Relaxed structures from a DFT study of gaseous Ag(CNMe); name: (methyl isocyanide)silver

They can include metastable forms and fragments. An ion may have rearranged or come apart. Learned potentials proposed many of the starting structures.

The neutral form of Ag(CNMe) (1 Ag, 2 C, 3 H and 1 N atoms, doublet), relaxed in ωB97X-D3(BJ):
7
pbc="F F F"
Ag -1.41 -1.437 3.01
C -0.196 -1.057 1.088
N 0.052 -0.35 0.203
C 0.335 0.542 -0.872
H 1.395 0.795 -0.86
H -0.26 1.447 -0.753
H 0.084 0.058 -1.816

The cation of Ag(CNMe) (1 Ag, 2 C, 3 H and 1 N atoms, charge +1, singlet), relaxed in ωB97X-D3(BJ):
7
pbc="F F F"
Ag -1.198 -1.674 2.947
C -0.495 -0.692 1.217
N -0.113 -0.158 0.277
C 0.365 0.511 -0.899
H 1.44 0.658 -0.798
H -0.145 1.469 -0.981
H 0.146 -0.114 -1.763

The anion of Ag(CNMe) (1 Ag, 2 C, 3 H and 1 N atoms, charge -1, singlet), relaxed in ωB97X-D3(BJ):
7
pbc="F F F"
Ag -0.989 2.29 2.421
C 0.767 -1.767 -1.883
N 0.436 -1.006 -1.07
C 0.027 -0.065 -0.065
H 0.888 0.271 0.51
H -0.687 -0.525 0.615
H -0.441 0.802 -0.528
